Zn3Sc2Os (P4/mmm)

This crystal was derived from Mg3Sc2Ru (P4/mmm; itself a constructed crystal) by replacing Ru by Os, then replacing Mg by Zn.

The geometry is from r2SCAN (500 eV cutoff) under symmetry constraints. Values from the hybrid HSE06, PBEsol and the machine-learned potential SevenNet-0 follow a separate relaxation.

Computing times, on virtual CPUs of a shared Intel Xeon server
Method | k-points | One run
r2SCAN | 12×12×3 | 1.7 min on 1 CPU
PBEsol | 12×12×3 | 61 s on 1 CPU
r2SCAN+SOC | 12×12×3 | 2.2 min on 2 CPUs
HSE06 | 10×10×3 | 1.9 min on 4 CPUs
SevenNet-0 | n/a | under 1 s on 1 CPU
One run is the wall time to compute the 6-atom cell from scratch, at fixed geometry with those k-points, plus any analysis of its bands, orbitals and charges, which differs between methods.

The cell's proportions changed by 32% as it relaxed. HSE06 tends to make a metal's bands too wide and its moments too large, so a GGA is often nearer to measurement. The density of states is a broadened average over interpolated bands, and can be 20% or more from the value at the Fermi level itself.

The crystal is tetragonal (P4/mmm). Its primitive cell in extended XYZ format, in Å:
6
Lattice="3.27 0 0 0 3.27 0 0 0 9.2697" pbc="T T T"
Zn 0 0 0
Zn 1.635 1.635 1.38
Zn 1.635 1.635 7.89
Sc 0 0 3.12
Sc 0 0 6.15
Os 1.635 1.635 4.635

Formation energy (eV/atom): r2SCAN gives −0.339, HSE06 gives −0.363, PBEsol gives −0.292, SevenNet-0 gives −0.412
Volume per atom (Å³): r2SCAN gives 16.52, HSE06 gives 16.93, PBEsol gives 16.16, SevenNet-0 gives 16.75
Bulk modulus (GPa): PBEsol gives 111, SevenNet-0 gives 99
Density of states at E_F (states/eV per atom): r2SCAN gives 0.33, HSE06 gives 0.28, PBEsol gives 0.36
Highest phonon at Γ (cm⁻¹): r2SCAN gives 325, HSE06 gives 325, PBEsol gives 321, SevenNet-0 gives 257

It has no band gap in r2SCAN. It has none in HSE06 either. With 16×16×4 k-points in place of 12×12×3, r2SCAN gives a density of states at E_F of 0.30 states/eV per atom.

At 0 K, r2SCAN finds no imaginary vibration at the zone centre.